Relaxed structures from a DFT study of Y on Zr's site at the I2 stacking fault on (0001) in Zr (P63/mmc)

They can include metastable forms and reference structures, such as a clean host or a free molecule. Learned potentials proposed many of the starting structures, and made any amorphous part.

A guest at one site (YZr119), relaxed in r2SCAN:
120
Lattice="9.7341 -5.62 0 0 11.24 0 -1.6224 -0.9367 25.819" pbc="T T T"
Zr 4.866 -0.955 2.55
Zr 8.124 -0.929 2.549
Zr 6.473 1.88 2.55
Zr 1.606 4.691 2.55
Zr 4.864 4.665 2.55
Zr 3.258 7.5 2.549
Zr 6.472 -3.739 2.551
Zr 1.603 -0.928 2.555
Zr -0.002 1.853 2.555
Zr 3.258 1.881 2.55
Zr 8.127 4.692 2.554
Zr -0.002 7.474 2.551
Zr 4.863 -2.811 5.149
Zr 8.104 -2.807 5.105
Zr 3.248 0.001 5.106
Zr 6.487 -0.002 5.105
Zr 1.625 2.812 5.106
Zr 8.108 2.802 5.106
Zr -0.003 5.617 5.149
Zr 3.242 5.619 5.105
Zr 6.481 5.621 5.106
Zr 1.621 8.422 5.105
Zr -0.002 -0.001 5.169
Zr 4.865 2.809 5.15
Zr 6.522 -3.773 7.714
Zr 1.695 -0.987 7.669
Zr 4.873 -0.913 7.708
Zr 8.075 -0.943 7.708
Zr 3.197 1.846 7.715
Zr 6.5 1.844 7.708
Zr -0.007 1.961 7.669
Zr 8.026 4.634 7.669
Zr 1.646 4.677 7.708
Zr 4.847 4.707 7.708
Zr -0.007 7.535 7.714
Zr 3.221 7.464 7.708
Zr 4.863 -2.816 10.275
Zr 8.076 -2.766 10.32
Y -0.006 -0.003 10.254
Zr 3.294 -0.002 10.321
Zr 6.483 -0.004 10.316
Zr 4.858 2.805 10.275
Zr 8.079 2.758 10.32
Zr 1.645 2.854 10.321
Zr -0.007 5.619 10.275
Zr 3.238 5.616 10.316
Zr 6.428 5.617 10.32
Zr 1.642 8.377 10.32
Zr 8.094 -4.665 12.946
Zr 3.253 -1.869 12.892
Zr 6.482 -1.869 12.902
Zr 8.125 0.929 12.902
Zr 1.654 0.955 12.946
Zr 4.881 0.952 12.902
Zr 6.495 3.75 12.894
Zr 0.007 3.751 12.892
Zr 3.265 3.751 12.902
Zr 1.622 6.549 12.902
Zr 4.867 6.571 12.902
Zr 0.007 9.342 12.946
Zr 6.487 -3.739 15.5
Zr 1.631 -0.935 15.491
Zr 4.871 -0.928 15.486
Zr 8.115 -0.938 15.484
Zr 0.006 1.88 15.491
Zr 3.26 1.882 15.499
Zr 6.502 1.876 15.486
Zr 1.632 4.682 15.486
Zr 4.876 4.693 15.486
Zr 8.117 4.687 15.49
Zr 0.006 7.488 15.5
Zr 3.246 7.497 15.484
Zr 8.115 -4.684 18.079
Zr 3.247 -1.874 18.07
Zr 6.493 -1.869 18.075
Zr 1.627 0.939 18.078
Zr 4.87 0.94 18.076
Zr 8.114 0.934 18.076
Zr 0.001 3.749 18.07
Zr 3.249 3.747 18.076
Zr 6.494 3.749 18.07
Zr 1.627 6.558 18.075
Zr 4.866 6.56 18.076
Zr 0.001 9.37 18.079
Zr 6.491 -3.745 20.646
Zr 1.625 -0.936 20.644
Zr 4.869 -0.936 20.642
Zr 8.114 -0.936 20.647
Zr 0.002 1.875 20.644
Zr 6.492 1.875 20.642
Zr 1.624 4.684 20.642
Zr 4.87 4.684 20.642
Zr 8.113 4.684 20.65
Zr 0.002 7.494 20.646
Zr 3.246 7.495 20.647
Zr 3.247 1.874 20.651
Zr 8.112 -4.678 23.222
Zr 3.244 -1.868 23.22
Zr 6.484 -1.877 23.22
Zr 1.617 0.934 23.221
Zr 4.872 0.934 23.22
Zr 8.111 0.942 23.22
Zr 0.004 3.744 23.22
Zr 6.484 3.743 23.221
Zr 3.245 3.752 23.22
Zr 1.617 6.554 23.22
Zr 4.872 6.553 23.22
Zr 0.004 9.364 23.222
Zr 6.49 -3.747 25.798
Zr 1.622 -0.937 25.798
Zr 4.867 -0.936 25.796
Zr 8.112 -0.936 25.786
Zr 0 1.874 25.798
Zr 3.246 1.874 25.787
Zr 6.49 1.874 25.798
Zr 1.623 4.683 25.796
Zr 4.867 4.684 25.798
Zr 8.112 4.683 25.787
Zr 0 7.494 25.798
Zr 3.245 7.494 25.786

A guest at one site (YZr119), relaxed in r2SCAN:
120
Lattice="9.7341 -5.62 0 0 11.24 0 -1.6224 -0.9367 25.819" pbc="T T T"
Zr 6.488 -3.748 2.535
Zr 1.618 -0.94 2.537
Zr 4.868 -0.94 2.537
Zr -0.005 1.871 2.537
Zr 6.491 1.871 2.537
Zr 1.62 4.685 2.537
Zr 4.865 4.686 2.537
Zr -0.002 7.493 2.535
Zr 8.109 -0.938 2.566
Zr 3.242 1.872 2.593
Zr 8.11 4.682 2.566
Zr 3.242 7.492 2.566
Zr 4.882 -2.817 5.117
Zr 8.096 -2.825 5.118
Zr 3.242 -0.077 5.098
Zr 0.022 0.013 5.123
Zr 6.462 0.012 5.124
Zr 1.555 2.846 5.098
Zr 4.929 2.846 5.098
Zr 8.122 2.795 5.118
Zr 0.002 5.637 5.117
Zr 3.242 5.59 5.124
Zr 6.482 5.637 5.118
Zr 1.601 8.423 5.118
Zr 6.483 -3.75 7.727
Zr 1.591 -0.988 7.723
Zr 4.886 -0.989 7.722
Zr 8.112 -0.944 7.707
Zr -0.06 1.872 7.723
Y 3.239 1.87 7.687
Zr 6.537 1.873 7.723
Zr 1.587 4.726 7.722
Zr 4.89 4.725 7.723
Zr 8.1 4.676 7.708
Zr -0.006 7.489 7.727
Zr 3.239 7.497 7.707
Zr 4.857 -2.829 10.318
Zr 8.094 -2.803 10.318
Zr 0.002 0.001 10.31
Zr 3.24 -0.041 10.339
Zr 6.475 0.001 10.309
Zr 1.584 2.827 10.339
Zr 4.894 2.826 10.34
Zr 8.118 2.817 10.318
Zr -0.022 5.621 10.318
Zr 3.239 5.607 10.309
Zr 6.499 5.622 10.318
Zr 1.619 8.412 10.318
Zr 8.122 -4.677 12.901
Zr 3.251 -1.875 12.911
Zr 6.492 -1.867 12.898
Zr 1.629 0.941 12.899
Zr 4.872 0.941 12.901
Zr 8.114 0.943 12.9
Zr 3.251 3.749 12.901
Zr 0.002 3.753 12.911
Zr 6.501 3.753 12.909
Zr 1.629 6.555 12.898
Zr 4.874 6.556 12.9
Zr 0.011 9.372 12.901
Zr 6.496 -3.741 15.483
Zr 1.63 -0.93 15.488
Zr 4.876 -0.933 15.488
Zr 8.113 -0.932 15.488
Zr 0.009 1.876 15.488
Zr 3.25 1.876 15.487
Zr 6.496 1.879 15.487
Zr 1.629 4.689 15.488
Zr 4.875 4.686 15.487
Zr 8.12 4.688 15.488
Zr 0.009 7.496 15.483
Zr 3.25 7.492 15.488
Zr 8.114 -4.681 18.07
Zr 3.247 -1.872 18.072
Zr 6.491 -1.873 18.073
Zr 1.625 0.938 18.074
Zr 4.87 0.938 18.07
Zr 8.114 0.939 18.07
Zr 0.002 3.748 18.072
Zr 3.247 3.748 18.07
Zr 6.492 3.748 18.076
Zr 1.624 6.558 18.073
Zr 4.871 6.558 18.07
Zr 0.003 9.367 18.07
Zr 6.491 -3.75 20.64
Zr 1.624 -0.94 20.642
Zr 4.864 -0.933 20.641
Zr 8.117 -0.933 20.641
Zr -0.002 1.877 20.642
Zr 3.25 1.876 20.642
Zr 6.491 1.87 20.641
Zr 1.624 4.679 20.641
Zr 4.865 4.686 20.641
Zr 8.118 4.687 20.641
Zr -0.002 7.497 20.64
Zr 3.25 7.497 20.641
Zr 8.112 -4.684 23.22
Zr 3.243 -1.873 23.221
Zr 6.489 -1.873 23.21
Zr 1.622 0.937 23.213
Zr 4.865 0.937 23.22
Zr 8.111 0.936 23.22
Zr -0.001 3.745 23.221
Zr 3.244 3.745 23.22
Zr 6.49 3.747 23.211
Zr 1.622 6.556 23.21
Zr 4.866 6.556 23.22
Zr 0 9.367 23.22
Zr 6.49 -3.734 25.789
Zr 1.622 -0.92 25.796
Zr 4.878 -0.943 25.79
Zr 8.101 -0.943 25.79
Zr 0.015 1.865 25.796
Zr 3.23 1.865 25.796
Zr 6.489 1.886 25.79
Zr 1.623 4.696 25.79
Zr 4.878 4.677 25.79
Zr 8.101 4.677 25.79
Zr 0.011 7.488 25.789
Zr 3.234 7.487 25.79

A guest at one site (YZr119), relaxed in r2SCAN:
120
Lattice="9.7341 -5.62 0 0 11.24 0 -1.6224 -0.9367 25.819" pbc="T T T"
Zr 6.487 -3.748 2.555
Zr 1.602 -0.984 2.557
Zr 4.884 -0.984 2.557
Zr 8.108 -0.937 2.558
Zr -0.051 1.88 2.557
Y 3.243 1.872 2.559
Zr 6.537 1.88 2.557
Zr 1.59 4.721 2.557
Zr 4.897 4.721 2.557
Zr 8.112 4.683 2.558
Zr -0.002 7.492 2.555
Zr 3.243 7.491 2.558
Zr 4.872 -2.823 5.14
Zr 8.096 -2.813 5.141
Zr 0.015 0.009 5.137
Zr 6.47 0.008 5.137
Zr 8.123 2.808 5.141
Zr -0.009 5.631 5.14
Zr 3.242 5.599 5.137
Zr 6.493 5.631 5.141
Zr 1.612 8.417 5.141
Zr 3.242 -0.063 5.16
Zr 1.566 2.84 5.16
Zr 4.918 2.839 5.16
Zr 6.483 -3.751 7.735
Zr 1.613 -0.942 7.732
Zr 4.864 -0.942 7.732
Zr 8.104 -0.94 7.72
Zr -0.009 1.867 7.732
Zr 3.238 1.87 7.686
Zr 6.485 1.867 7.732
Zr 1.616 4.683 7.732
Zr 4.86 4.683 7.732
Zr 8.106 4.68 7.719
Zr -0.007 7.489 7.735
Zr 3.238 7.489 7.72
Zr 4.859 -2.815 10.312
Zr 8.105 -2.811 10.311
Zr -0.011 -0.007 10.313
Zr 3.238 0.004 10.303
Zr 6.487 -0.006 10.313
Zr 1.623 2.802 10.303
Zr 4.853 2.802 10.303
Zr 8.105 2.808 10.312
Zr -0.008 5.615 10.312
Zr 3.238 5.621 10.313
Zr 6.484 5.615 10.312
Zr 1.618 8.425 10.311
Zr 8.118 -4.679 12.899
Zr 3.252 -1.868 12.895
Zr 6.497 -1.87 12.899
Zr 1.63 0.941 12.896
Zr 4.873 0.941 12.895
Zr 8.119 0.94 12.899
Zr 0.008 3.75 12.895
Zr 3.252 3.749 12.895
Zr 6.496 3.75 12.895
Zr 1.629 6.561 12.899
Zr 4.874 6.561 12.899
Zr 0.007 9.37 12.899
Zr 6.496 -3.745 15.483
Zr 1.63 -0.934 15.482
Zr 4.872 -0.931 15.48
Zr 8.122 -0.933 15.481
Zr 0.006 1.878 15.482
Zr 3.252 1.878 15.481
Zr 6.495 1.875 15.48
Zr 1.63 4.685 15.48
Zr 4.872 4.687 15.48
Zr 8.119 4.688 15.481
Zr 0.005 7.498 15.483
Zr 3.253 7.5 15.481
Zr 8.115 -4.681 18.068
Zr 3.247 -1.87 18.067
Zr 6.491 -1.872 18.062
Zr 1.624 0.938 18.063
Zr 4.869 0.939 18.067
Zr 8.113 0.938 18.067
Zr 0.004 3.747 18.067
Zr 3.247 3.747 18.067
Zr 6.492 3.748 18.061
Zr 1.625 6.558 18.062
Zr 4.869 6.557 18.067
Zr 0.004 9.369 18.068
Zr 6.491 -3.739 20.634
Zr 1.624 -0.924 20.641
Zr 4.876 -0.939 20.634
Zr 8.108 -0.94 20.634
Zr 0.012 1.868 20.641
Zr 3.235 1.868 20.641
Zr 6.49 1.882 20.634
Zr 1.625 4.692 20.634
Zr 4.875 4.68 20.634
Zr 8.107 4.681 20.634
Zr 0.008 7.491 20.634
Zr 3.24 7.492 20.634
Zr 8.109 -4.684 23.205
Zr 3.247 -1.875 23.204
Zr 6.488 -1.873 23.222
Zr 1.622 0.936 23.25
Zr 4.869 0.936 23.205
Zr 8.111 0.936 23.201
Zr 0 3.75 23.204
Zr 3.245 3.749 23.205
Zr 6.49 3.747 23.222
Zr 1.622 6.556 23.222
Zr 4.866 6.556 23.201
Zr -0.002 9.364 23.205
Zr 6.478 -3.749 25.785
Zr 1.623 -0.995 25.767
Zr -1.606 -0.927 25.791
Zr 4.852 -0.927 25.791
Zr 8.108 -0.926 25.785
Zr -0.05 1.903 25.767
Zr 3.295 1.902 25.768
Zr 6.501 1.872 25.785
Zr 1.623 4.665 25.791
Zr 4.871 4.694 25.785
Zr -0.008 7.485 25.785
Zr 3.252 7.485 25.785

A guest at one site (YZr119), relaxed in r2SCAN:
120
Lattice="9.7341 -5.62 0 0 11.24 0 -1.6224 -0.9367 25.819" pbc="T T T"
Zr 6.505 -3.757 2.564
Zr 1.672 -0.968 2.587
Zr 4.877 -0.935 2.569
Zr 8.102 -0.928 2.568
Zr -0.002 1.932 2.587
Zr 3.226 1.862 2.564
Zr 6.484 1.861 2.568
Zr 1.629 4.691 2.569
Zr 4.853 4.685 2.568
Zr 8.058 4.652 2.586
Zr -0.001 7.512 2.564
Zr 3.247 7.481 2.568
Zr 4.865 -2.812 5.127
Zr 8.106 -2.809 5.146
Zr -0.003 -0.002 5.099
Zr 3.245 0 5.146
Zr 6.487 -0.001 5.149
Zr 1.623 2.811 5.146
Zr 4.864 2.808 5.127
Zr 8.109 2.805 5.146
Zr -0.003 5.619 5.127
Zr 3.242 5.618 5.149
Zr 6.483 5.62 5.146
Zr 1.62 8.424 5.146
Zr 6.473 -3.745 7.725
Zr 4.861 -0.952 7.724
Zr 1.602 -0.932 7.717
Zr 8.114 -0.935 7.724
Zr -0.006 1.854 7.717
Zr 3.248 1.875 7.724
Zr 6.473 1.875 7.724
Zr 1.606 4.685 7.724
Zr 4.86 4.668 7.724
Zr 8.119 4.687 7.717
Zr -0.007 7.478 7.725
Zr 3.247 7.494 7.724
Zr 4.861 -2.814 10.314
Zr 8.106 -2.814 10.304
Zr -0.007 -0.004 10.312
Zr 3.238 -0.005 10.304
Zr 6.483 -0.004 10.305
Zr 1.615 2.806 10.304
Zr 4.86 2.806 10.315
Zr 8.105 2.807 10.304
Zr -0.007 5.617 10.314
Zr 3.238 5.616 10.305
Zr 6.483 5.615 10.304
Zr 1.616 8.427 10.304
Zr 8.117 -4.677 12.894
Zr 3.25 -1.868 12.894
Zr 6.497 -1.869 12.894
Zr 1.629 0.941 12.893
Zr 4.875 0.938 12.894
Zr 8.116 0.943 12.894
Zr 0.007 3.748 12.894
Zr 3.25 3.753 12.894
Zr 6.497 3.751 12.895
Zr 1.629 6.561 12.894
Zr 4.875 6.557 12.894
Zr 0.008 9.368 12.894
Zr 6.498 -3.744 15.48
Zr 1.628 -0.934 15.479
Zr 4.874 -0.933 15.48
Zr 8.119 -0.932 15.474
Zr 0.005 1.877 15.479
Zr 3.251 1.877 15.474
Zr 6.496 1.878 15.48
Zr 1.629 4.687 15.48
Zr 4.874 4.686 15.48
Zr 8.119 4.687 15.476
Zr 0.007 7.499 15.48
Zr 3.252 7.497 15.474
Zr 8.115 -4.695 18.068
Zr 3.247 -1.88 18.062
Zr 6.5 -1.868 18.061
Zr 1.633 0.943 18.061
Zr 4.863 0.943 18.062
Zr 8.115 0.929 18.062
Zr 3.248 3.74 18.062
Zr -0.005 3.752 18.062
Zr 6.504 3.755 18.068
Zr 1.632 6.563 18.061
Zr 4.862 6.563 18.062
Zr -0.009 9.375 18.068
Zr 6.489 -3.743 20.625
Zr 1.627 -0.934 20.625
Zr 4.869 -0.936 20.622
Zr 8.114 -0.935 20.644
Zr 0.004 1.876 20.625
Zr 3.246 1.874 20.644
Zr 6.491 1.872 20.625
Zr 1.624 4.685 20.622
Zr 4.866 4.685 20.625
Zr 0.003 7.491 20.625
Zr 3.247 7.494 20.644
Zr 8.114 4.684 20.672
Zr 8.112 -4.623 23.191
Zr 3.256 -1.87 23.209
Zr 6.48 -1.865 23.209
Zr 1.604 0.926 23.214
Zr 4.864 0.924 23.209
Zr 8.112 0.957 23.214
Zr 3.232 3.75 23.209
Zr 6.437 3.716 23.191
Zr 0.009 3.755 23.209
Zr 1.625 6.545 23.209
Zr 4.885 6.547 23.214
Zr 0.052 9.336 23.191
Zr 6.472 -3.701 25.797
Zr 1.67 -0.945 25.797
Zr 4.867 -0.937 25.797
Zr 8.112 -0.935 25.796
Zr 6.459 1.835 25.797
Zr 0.017 1.919 25.797
Zr 3.244 1.873 25.796
Zr 1.622 4.683 25.797
Zr 4.819 4.676 25.797
Y 8.112 4.683 25.795
Zr 0.031 7.456 25.797
Zr 3.246 7.493 25.796
